Relaxed structures: amorphous W51B40Si9

A learned potential made each cell by melting and quenching, and DFT then relaxed it at 0 K.

A cell of the glass, with its volume free (40 B, 9 Si and 51 W atoms), relaxed in r2SCAN:
100
Lattice="10.6105 0 0 0 10.6105 0 0 0 10.6105" pbc="T T T"
W 2.139 7.397 0.01
B 6.275 1.437 0.365
W 0.954 4.659 0.71
W 7.393 10.04 0.684
W 10.096 7.628 0.841
B 3.224 3.578 0.93
W 3.406 9.97 0.949
Si 5.907 5.885 0.985
W 8.503 4.824 1.094
W 1.948 1.753 1.178
W 8.131 1.943 1.349
W 5.659 3.396 1.375
B 3.418 7.931 1.721
W 3.468 5.735 1.863
W 10.276 0.165 1.978
B 1.233 6.261 1.992
W 5.54 8.248 2.02
W 5.347 0.729 2.217
W 10.436 3.037 2.652
W 7.744 7.184 2.725
B 1.868 10.461 2.682
W 1.515 8.211 2.757
B 3.196 0.951 2.877
Si 9.699 8.722 3.16
W 7.532 10.035 3.19
B 1.136 1.326 3.264
W 3.802 3.133 3.282
W 9.979 6.077 3.3
Si 8.071 3.73 3.35
B 8.645 1.557 3.519
W 5.984 5.191 3.564
Si 3.844 7.302 3.749
W 1.615 5.003 3.969
W 3.635 9.683 4.023
B 3.802 5.247 4.058
B 10.229 1.426 4.239
B 4.328 1.149 4.287
B 5.704 10.456 4.293
W 6.416 2.174 4.399
W 0.748 10.107 4.679
B 0.441 7.613 4.758
B 2.095 8.119 4.947
W 6.038 8.08 4.916
Si 10.051 3.839 5.072
Si 7.809 6.007 5.145
W 1.546 2.402 5.168
B 5.183 3.866 5.23
B 4.644 6.189 5.184
W 8.573 0.317 5.402
W 8.89 8.246 5.371
B 4.109 2.408 5.563
B 1.77 6.532 5.889
B 10.417 1.235 6.01
W 3.268 4.65 6.2
W 10.192 6.003 6.211
Si 2.793 10.181 6.31
W 5.286 0.274 6.397
B 7.157 1.754 6.508
W 3.614 7.702 6.502
B 7.025 9.228 6.478
B 9.008 1.92 6.844
W 8.087 3.868 6.771
B 1.08 0.559 6.937
W 5.872 5.774 6.888
W 0.83 8.602 6.964
Si 1.033 3.828 7.078
B 5.902 8.044 7.232
B 8.6 9.377 7.156
B 7.495 0.216 7.298
W 5.449 3.053 7.412
B 8.209 6.014 7.44
W 2.973 1.767 7.531
W 1.718 6.067 8.228
W 9.784 0.236 8.268
B 7.067 7.067 8.321
B 9.165 2.59 8.38
W 9.379 7.664 8.454
B 2.348 8.156 8.486
B 1.134 1.039 8.713
W 6.855 9.342 8.727
W 9.947 4.636 8.806
Si 4.152 7.125 8.849
W 3.897 9.692 8.886
W 7.162 1.674 8.977
W 1.997 3.265 9.335
W 7.05 4.997 9.337
B 5.698 3.427 9.615
B 2.484 0.728 9.719
W 4.02 4.889 9.79
B 0.281 6.425 9.818
B 8.383 3.29 9.964
B 5.556 0.079 10.146
W 4.304 1.943 10.076
B 9.18 6.147 10.109
B 9.11 9.227 10.087
W 10.257 2.227 10.327
W 0.827 9.974 10.279
B 5.43 8.948 10.513
B 9.262 0.277 10.555
W 7.473 7.477 10.574

A cell of the glass, with its volume free (40 B, 9 Si and 51 W atoms), relaxed in r2SCAN:
100
Lattice="10.5638 0 0 0 10.5638 0 0 0 10.5638" pbc="T T T"
B 1.395 4.592 0.241
W 8.034 0.817 0.311
B 6.12 5.615 0.306
W 3.915 1.58 0.604
W 6.324 3.371 0.586
W 3.895 4.569 0.721
W 0.332 1.764 0.81
W 6.977 7.657 1.017
Si 9.602 7.184 1.137
B 4.887 8.959 1.125
W 2.535 9.493 1.142
B 10.002 10.316 1.325
W 9.934 4.595 1.362
W 1.661 6.504 1.444
B 7.684 5.393 1.492
B 8.787 2.64 1.617
W 6.117 0.001 2.112
B 7.183 2.035 2.077
B 3.731 6.346 2.118
W 1.954 3.413 2.199
B 4.815 7.606 2.169
B 0.92 0.122 2.303
W 5.805 5.614 2.633
Si 8.18 9.064 2.699
B 4.271 9.212 2.738
B 10.186 2.947 2.822
W 0.191 8.693 2.816
W 4.945 2.723 2.933
W 9.105 0.844 3.005
B 0.865 1.589 3.138
W 3.056 0.717 3.212
W 7.847 3.842 3.372
W 8.688 6.522 3.357
B 0.671 6.553 3.494
B 6.824 1.576 3.617
W 2.782 7.76 3.74
W 3.296 4.973 3.812
W 6.129 8.046 3.886
B 5.495 4.324 4.321
B 10.374 2.214 4.443
W 10.558 4.57 4.379
B 5.284 1.094 4.454
Si 1.541 9.862 4.741
W 2.001 2.533 4.846
W 7.168 10.419 4.846
B 1.667 6.058 4.943
W 4.325 9.732 4.985
Si 9.688 9.992 5.051
B 8.85 1.945 5.232
Si 8.12 7.964 5.351
W 6.679 2.693 5.491
B 9.04 5.89 5.491
W 0.154 7.59 5.47
W 6.621 5.741 5.594
B 2.127 4.626 5.677
B 3.521 1.135 5.826
Si 4.267 7.197 5.757
W 4.26 3.508 5.999
B 2.456 8.555 6.014
W 8.584 4.058 6.605
B 1.957 1.113 6.721
W -0.001 2.236 6.765
W 6.143 8.715 6.92
B 9.266 8.808 6.947
W 8.349 0.592 7.013
W 0.403 5.385 6.974
W 5.559 0.944 7.091
W 0.604 9.915 7.174
B 5.972 3.984 7.321
Si 2.12 3.512 7.44
B 3.486 1.719 7.493
W 8.623 6.788 7.561
W 3.426 9.925 7.571
W 4.67 5.87 7.747
B 0.03 7.754 7.803
B 6.993 5.184 7.987
W 2.29 7.482 8.031
B 4.516 8.125 8.43
W 7.463 2.85 8.692
B 7.01 0.68 8.826
W 4.268 3.251 8.851
W 8.217 9.351 8.871
B 4.211 1.003 8.999
Si 9.866 1.024 9.004
W 1.868 1.225 9.056
W 6.479 7.14 9.099
W 0.119 3.62 9.161
Si 2.599 5.25 9.156
B 2.03 9.397 9.342
W 0.212 6.346 9.612
B 5.814 1.6 9.741
W 5.551 9.816 9.76
W 8.193 5.197 9.897
B 8.753 7.478 9.882
B 3.356 10.352 9.884
B 1.933 7.815 10.2
W 10.535 9.225 10.177
B 2.223 3.029 10.446
B 8.935 3.01 10.48
W 4.156 7.161 10.554

A cell of the glass, with its volume free (40 B, 9 Si and 51 W atoms), relaxed in r2SCAN:
100
Lattice="10.5838 0 0 0 10.5838 0 0 0 10.5838" pbc="T T T"
W 1.667 0.817 0.131
W 6.203 2.746 0.091
W 7.23 8.307 0.099
B 9.178 4.996 0.296
W 5.916 0.119 0.438
W 1.806 7.692 0.421
W 9.851 9.825 0.39
Si 8.329 1.362 0.564
W 0.78 4.888 0.605
W 5.494 5.636 0.56
W 9.62 7.143 0.849
B 7.698 6.02 0.89
W 3.502 2.911 0.99
B 1.227 2.726 1.188
B 3.561 0.664 1.356
B 7.144 4.311 1.584
Si 3.077 5.378 1.561
B 0.351 8.452 1.949
B 5.939 9.087 1.903
B 5.567 3.628 2.047
B 4.382 9.872 2
W 4.14 7.622 2.078
W 10.317 1.46 2.294
W 2.125 9.634 2.545
W 7.82 10.099 2.512
W 9.025 5.106 2.595
B 10.087 9.805 2.557
W 7.588 2.47 2.773
W 7.065 7.357 2.759
W 5.094 1.247 2.884
W 1.157 6.626 2.956
W 1.334 3.817 3.07
B 3.172 5.843 3.478
B 9.652 3.22 3.6
W 3.935 3.582 3.644
Si 2.362 1.399 3.689
W 9.485 7.971 3.815
W 6.368 4.97 3.866
B 5.249 6.973 4.074
W 5.313 9.232 4.124
B 9.105 1.682 4.315
B 1.199 8.7 4.42
B 7.524 9.013 4.435
B 8.25 6.114 4.46
W 0.061 10.553 4.524
B 6.01 2.648 4.558
Si 10.258 5.287 4.732
B 4.342 5.626 4.676
W 3.062 7.699 4.785
W 7.095 0.669 4.856
B 0.751 7.169 5.145
B 2.64 2.93 5.297
W 0.371 2.635 5.36
W 8.16 3.572 5.406
W 2.207 5.157 5.467
B 8.997 9.325 5.537
W 4.331 1.33 5.643
B 2.169 1.347 5.909
W 4.899 3.956 6.131
B 6.788 5.259 6.14
Si 4.015 9.419 6.315
W 5.141 6.858 6.435
B 0.75 0.677 6.59
W 9.015 0.829 6.584
W 9.351 7.18 6.552
W 7.169 8.899 6.706
W 0.815 9.001 6.709
B 1.123 6.759 6.769
B 6.123 0.263 6.96
Si 6.826 2.229 6.99
B 7.225 6.592 7.124
W 10.37 4.648 7.187
B 8.141 5.03 7.178
W 2.524 3.291 7.522
B 3.726 5.408 7.498
B 0.025 2.411 7.603
B 1.94 5.563 7.698
W 2.628 0.252 7.907
W 2.944 7.75 8.09
W 4.957 1.66 8.371
W 5.979 4.612 8.461
W 5.255 9.321 8.536
W 10.445 0.457 8.694
W 8.557 3.062 8.66
Si 8.972 8.714 8.704
B 1.382 1.955 8.789
W 7.545 0.329 8.906
W 0.434 6.903 8.919
B 1.159 4.661 9.002
Si 5.863 7.012 8.969
W 8.356 6.112 9.144
B 1.435 9.253 9.209
B 2.971 2.07 9.386
B 10.087 4.571 9.407
B 4.195 3.382 9.539
W 3.139 5.376 9.617
B 7.433 4.47 10.321
B 4.043 7.365 10.28
Si 10.33 2.585 10.404
W 3.502 9.573 10.412

A cell of the glass, with its volume free (40 B, 9 Si and 51 W atoms), relaxed in r2SCAN:
100
Lattice="10.5481 0 0 0 10.5481 0 0 0 10.5481" pbc="T T T"
B 3.573 0.407 0.001
W 2.855 8.786 0.053
Si 7.021 10.365 0.078
B 8.645 6.706 0.397
B 0.452 2.178 0.79
W 6.8 7.984 0.82
W 9.952 8.489 0.779
B 9.862 3.425 0.93
W 4.855 3.938 0.941
W 2.959 5.841 0.888
W 9.18 0.648 1.115
B 3.661 1.827 1.276
W 7.266 5.135 1.286
B 5.224 6.309 1.377
B 1.87 1.664 1.541
W 10.506 5.622 1.719
W 4.981 10.453 1.67
W 6.93 2.054 1.814
Si 1.556 7.816 2
B 7.208 10.375 2.133
B 8.777 3.852 2.244
W 0.829 10.278 2.325
W 4.094 8.002 2.48
B 8.623 9.307 2.534
B 4.678 2.209 2.587
W 2.473 3.745 2.572
B 6.234 6.912 2.681
W 0.001 2.655 2.946
B 5.761 3.392 3.127
W 8.503 7.105 3.073
W 2.917 0.959 3.353
W 4.768 5.336 3.369
B 9.331 4.91 3.667
W 2.196 6.223 3.674
W 6.511 8.979 3.714
W 8.692 0.686 3.764
B 0.552 4.78 3.771
Si 0.05 8.421 3.92
B 4.396 9.709 4.003
W 7.73 3.297 4.148
W 5.842 1.052 4.223
B 6.574 6.505 4.331
B 1.985 2.636 4.395
B 8.619 9.006 4.403
Si 0.485 0.645 4.598
W 4.18 3.105 4.885
W 2.271 9.177 4.895
B 8.147 5.497 4.971
B 3.869 0.254 5.227
W 4.551 7.465 5.228
B 3.652 5.353 5.317
W 10.239 6.369 5.282
W 1.648 4.222 5.829
Si 7.658 10.537 5.83
W 6.022 5.022 6.023
Si 2.085 6.848 6.027
W 7.487 7.729 5.982
W 2.193 1.383 6.141
B 8.235 3.892 6.181
W 9.87 9.449 6.225
W 9.698 2.075 6.316
B 4.532 1.334 6.35
W 5.42 9.783 6.46
B 10.083 4.411 6.612
W 6.554 2.417 6.759
B 1.649 9.69 6.953
B 9.657 7.545 7.232
W 8.43 5.709 7.447
W 3.762 5.694 7.528
B 5.487 7.888 7.597
W 3.934 3.084 7.701
W 3.21 8.278 7.705
B 8.628 3.431 7.81
Si 0.398 0.507 7.898
B 5.28 0.866 7.895
B 6.363 6.495 7.883
Si 1.282 3.05 7.957
W 0.672 6.008 8.003
W 7.731 0.413 8.297
W 3.067 0.433 8.394
W 6.118 4.453 8.832
W 8.305 8.375 8.84
W 0.596 8.545 8.772
B 7.531 2.682 8.946
B 2.517 6.835 9.298
W 5.205 9.489 9.271
W 9.82 2.179 9.4
B 3.957 4.548 9.543
B 7.246 6.38 9.566
B 9.589 10.11 9.614
W 4.967 6.858 9.745
W 8.963 4.741 9.774
W 5.342 1.742 9.878
B 10.088 6.708 9.959
Si 0.933 4.587 10.113
W 2.556 2.733 10.163
W 1.108 0.246 10.314
B 7.764 1.718 10.298
B 6.952 3.322 10.531
B 1.192 7.019 10.503

A cell of the glass, with its volume free (40 B, 9 Si and 51 W atoms), relaxed in r2SCAN:
100
Lattice="10.5951 0 0 0 10.5951 0 0 0 10.5951" pbc="T T T"
W 6.176 4.763 0.25
W 2.334 10.444 0.295
B 7.935 6.085 0.441
B 4.492 9.831 0.546
B 7.432 2.915 0.638
B 4.664 2.869 0.829
B 7.722 10.169 0.975
W 0.689 7.947 1.133
W 0.4 5.006 1.287
W 9.849 10.268 1.341
W 2.465 2.625 1.444
W 3.612 7.852 1.354
W 6.251 1.189 1.519
W 3.723 4.961 1.498
Si 8.835 1.951 1.848
Si 9.086 6.906 1.85
B 0.924 1.035 1.855
W 8.501 4.456 2.138
W 6.049 9.091 2.061
B 1.982 6.412 2.249
B 1.175 9.913 2.318
B 4.354 1.963 2.374
W 6.06 6.358 2.514
W 6.009 3.523 2.782
B 1.889 4.622 2.959
B 10.572 8.76 3.09
Si 7.815 0.016 3.192
W 0.23 2.96 3.159
B 4.064 9.543 3.24
W 2.559 0.718 3.37
B 4.603 7.918 3.447
W 2.133 8.456 3.669
W 0.025 6.216 3.757
W 8.392 8.267 3.759
W 10.304 0.274 4.002
W 3.51 3.322 4.025
W 3.521 6.04 3.974
W 5.098 0.69 4.147
B 6.273 7.939 4.143
W 7.955 2.286 4.291
B 5.383 4.739 4.525
B 9.54 4.144 4.627
W 7.582 5.42 4.6
B 1.229 1.828 4.786
B 5.552 6.463 4.849
W 1.315 4.324 5.235
B 1.58 10.389 5.29
B 9.015 7.061 5.439
W 0.11 8.526 5.43
W 4.501 8.587 5.532
B 3.336 10.4 5.51
B 6.645 0.966 5.72
Si 1.922 6.813 5.684
B 8.412 3.776 5.93
Si 5.137 2.62 5.994
B 6.311 9.855 6.019
W 8.508 10.371 6.097
W 10.106 2.329 6.154
W 6.993 7.684 6.274
W 2.608 1.733 6.375
W 9.777 5.439 6.646
Si 3.265 4.128 6.815
W 5.513 5.172 6.832
B 7.662 4.582 7.215
B 3.346 7.729 7.178
W 4.981 0.455 7.343
W 7.408 2.369 7.324
B 0.353 9.348 7.361
B 5.047 7.316 7.462
B 6.958 9.492 7.667
W 2.488 9.855 7.731
B 9.192 0.94 7.818
W 9.244 8.038 7.779
W 1.033 3.834 8.011
W 1.335 7.371 7.992
Si 0.822 1.221 8.105
B 3.848 6.342 8.295
B 9.647 2.498 8.436
B 6.307 8.086 8.465
B 8.4 10.114 8.463
B 6.47 4.144 8.607
W 7.646 6.144 8.765
W 3.033 1.933 9.231
W 4.081 4.279 9.257
W 4.105 8.424 9.253
W 0.081 9.789 9.413
W 5.788 2.072 9.522
Si 10.133 6.414 9.579
B 4.267 0.181 9.658
W 8.827 4.028 9.836
W 6.352 9.982 9.776
B 0.41 4.467 9.891
B 1.909 8.476 9.909
W 8.406 1.176 9.993
W 2.179 6.115 10.046
B 1.983 3.816 10.179
B 4.404 6.338 10.283
W 8.515 8.36 10.443
W 0.354 2.137 10.504
Si 6.14 7.367 10.591

A cell of the glass, with its volume free (40 B, 9 Si and 51 W atoms), relaxed in r2SCAN:
100
Lattice="10.638 0 0 0 10.638 0 0 0 10.638" pbc="T T T"
W 0.71 9.931 0.004
B 9.909 3.067 0.121
W 9.564 7.666 0.213
W 1.339 3.714 0.326
W 4.978 9.907 0.425
B 0.054 1.564 0.505
B 5.066 3.438 0.67
W 6.237 7.258 0.668
B 7.203 0.011 0.932
B 7.816 8.888 0.898
W 1.651 7.014 0.984
B 3.866 7.815 0.996
W 3.842 5.315 1.075
B 6.791 3.514 1.164
B 6.122 5.062 1.421
Si 10.156 5.347 1.37
W 9.317 10.476 1.639
W 5.781 1.539 1.828
Si 3.476 2.847 1.774
B 0.155 8.594 2.016
B 7.707 2.469 2.102
W 2.699 9.46 2.096
W 1.496 1.332 2.284
W 9.791 2.892 2.251
B 8.774 8.28 2.288
B 4.827 8.529 2.254
B 10.037 7.087 2.62
B 4.698 10.32 2.704
W 1.774 4.364 2.846
W 6.811 9.326 2.829
B 0.635 9.985 2.907
W 5.668 6.488 3.049
W 7.472 4.458 3.182
Si 3.201 6.554 3.152
B 10.278 0.699 3.441
B 3.368 0.357 3.613
W 8.04 1.359 4.012
W 10.292 5.353 4.068
W 8.14 7.043 4.141
W 1.35 7.867 4.06
Si 5.503 3.331 4.17
W 9.518 9.38 4.216
W 3.003 2.474 4.424
B 9.032 3.497 4.421
W 4.222 8.805 4.435
W 5.407 0.817 4.595
W 0.182 2.337 4.718
W 1.501 10.564 4.882
B 4.673 6.493 4.976
B 6.145 7.452 5.004
B 1.368 4.139 5.149
B 8.446 4.96 5.158
B 10.136 7.325 5.251
B 3.171 6.969 5.498
W 7.073 9.447 5.473
B 2.951 4.362 5.69
B 6.747 2.396 5.761
B 8.552 2.495 5.777
W 6.405 5.221 5.78
B 8.73 8.173 5.999
Si 3.472 0.748 6.343
W 1.294 6.069 6.329
B 4.943 9.903 6.323
W 9.653 0.708 6.514
W 4.672 3.161 6.592
W 10.14 3.835 6.786
W 2.7 8.736 6.77
W 0.091 8.846 6.757
W 8.963 6.193 6.894
W 5.144 7.723 6.913
W 1.888 2.768 7.092
W 6.501 0.669 7.203
B 3.122 4.794 7.305
B 3.127 6.583 7.438
W 7.658 2.995 7.793
Si 5.085 5.39 7.883
B 7.279 5.238 7.974
W 8.216 9.003 8.009
W 1.601 0.164 8.088
B 0.152 5.661 8.171
B 3.481 1.662 8.307
B 8.531 0.785 8.542
W 4.272 10.115 8.516
B 10.019 10.379 8.583
B 0.919 4.105 8.679
W 10.436 1.976 8.927
W 1.395 7.502 8.97
B 10.225 8.755 8.998
Si 6.079 8.413 9.12
W 3.567 3.827 9.277
Si 7.844 6.715 9.308
W 5.411 1.945 9.504
W 9.353 4.722 9.487
W 3.952 7.105 9.553
Si 6.957 10.563 9.577
W 6.373 4.637 9.891
B 2.278 5.587 10.026
B 2.813 8.948 10.412
W 2.783 1.004 10.493
W 8.04 2.059 10.564
